Relaxed crystal structures

CaAl9ZrO15(BO3) (P63/m), relaxed in r2SCAN:
{"group": "P6_3/m", "cell": {"a": 8.723, "c": 8.463}, "sites": [["Ca", "2b", 0, 0, 0], ["Al", "6h", 0.005, 0.3371, 0.25], ["Al", "12i", 0.0182, 0.3614, 0.5782], ["Zr", "2c", "1/3", "2/3", 0.25], ["B", "2d", "2/3", "1/3", 0.25], ["O", "6h", 0.1098, 0.781, 0.25], ["O", "6h", 0.5525, 0.3987, 0.25], ["O", "12i", 0.1071, 0.8071, 0.5821], ["O", "12i", 0.118, 0.5229, 0.0927]]}

CaAl9HfO15(BO3) (P63/m), relaxed in r2SCAN:
{"group": "P6_3/m", "cell": {"a": 8.715, "c": 8.451}, "sites": [["Ca", "2b", 0, 0, 0], ["Al", "6h", 0.0055, 0.3373, 0.25], ["Al", "12i", 0.0186, 0.3617, 0.5782], ["Hf", "2c", "1/3", "2/3", 0.25], ["B", "2d", "2/3", "1/3", 0.25], ["O", "6h", 0.1094, 0.7812, 0.25], ["O", "6h", 0.5524, 0.3987, 0.25], ["O", "12i", 0.1069, 0.8067, 0.582], ["O", "12i", 0.119, 0.5238, 0.0931]]}

CaGa9ZrO15(BO3) (P63/m), relaxed in r2SCAN:
{"group": "P6_3/m", "cell": {"a": 8.957, "c": 8.857}, "sites": [["Ca", "2b", 0, 0, 0], ["Ga", "6h", 0.0012, 0.3344, 0.25], ["Ga", "12i", 0.0165, 0.3606, 0.5781], ["Zr", "2c", "1/3", "2/3", 0.25], ["B", "2d", "2/3", "1/3", 0.25], ["O", "6h", 0.113, 0.7782, 0.25], ["O", "6h", 0.5574, 0.3995, 0.25], ["O", "12i", 0.1044, 0.8122, 0.5821], ["O", "12i", 0.1221, 0.5258, 0.094]]}

CaAl9TiO15(BO3) (P63/m), relaxed in r2SCAN:
{"group": "P6_3/m", "cell": {"a": 8.643, "c": 8.39}, "sites": [["Ca", "2b", 0, 0, 0], ["Al", "6h", 0.0114, 0.3403, 0.25], ["Al", "12i", 0.0204, 0.3621, 0.5796], ["Ti", "2c", "1/3", "2/3", 0.25], ["B", "2d", "2/3", "1/3", 0.25], ["O", "6h", 0.1031, 0.7856, 0.25], ["O", "6h", 0.5508, 0.3981, 0.25], ["O", "12i", 0.105, 0.8026, 0.5811], ["O", "12i", 0.1259, 0.5303, 0.0963]]}

SrAl9ZrO15(BO3) (P63/m), relaxed in r2SCAN:
{"group": "P6_3/m", "cell": {"a": 8.782, "c": 8.446}, "sites": [["Sr", "2b", 0, 0, 0], ["Al", "6h", 0.0043, 0.3389, 0.25], ["Al", "12i", 0.0199, 0.3637, 0.5787], ["Zr", "2c", "1/3", "2/3", 0.25], ["B", "2d", "2/3", "1/3", 0.25], ["O", "6h", 0.1072, 0.7833, 0.25], ["O", "6h", 0.5519, 0.3972, 0.25], ["O", "12i", 0.1101, 0.8013, 0.5814], ["O", "12i", 0.1179, 0.5238, 0.094]]}

CaSc9ZrO15(BO3) (P63/m), relaxed in r2SCAN:
{"group": "P6_3/m", "cell": {"a": 9.366, "c": 9.436}, "sites": [["Ca", "2b", 0, 0, 0], ["Sc", "6h", 0.0069, 0.3315, 0.25], ["Sc", "12i", 0.0212, 0.3632, 0.5786], ["Zr", "2c", "1/3", "2/3", 0.25], ["B", "2d", "2/3", "1/3", 0.25], ["O", "6h", 0.1051, 0.779, 0.25], ["O", "6h", 0.5545, 0.3887, 0.25], ["O", "12i", 0.0957, 0.8108, 0.5772], ["O", "12i", 0.1288, 0.5289, 0.1019]]}

SrAl9ZrO15(BO3) (P63), relaxed in r2SCAN:
{"group": "P6_3", "cell": {"a": 8.77, "c": 8.446}, "sites": [["Sr", "2a", 0, 0, 0.0784], ["Al", "6c", 0.0031, 0.3407, 0.2522], ["Al", "6c", 0.0199, 0.3654, 0.5772], ["Al", "6c", 0.0183, 0.358, 0.9213], ["Zr", "2b", "1/3", "2/3", 0.248], ["B", "2b", "1/3", "2/3", 0.7522], ["O", "6c", 0.108, 0.784, 0.2474], ["O", "6c", 0.5519, 0.3973, 0.2524], ["O", "6c", 0.1133, 0.7989, 0.5834], ["O", "6c", 0.1055, 0.8058, 0.9198], ["O", "6c", 0.1177, 0.5233, 0.0928], ["O", "6c", 0.1181, 0.525, 0.4053]]}
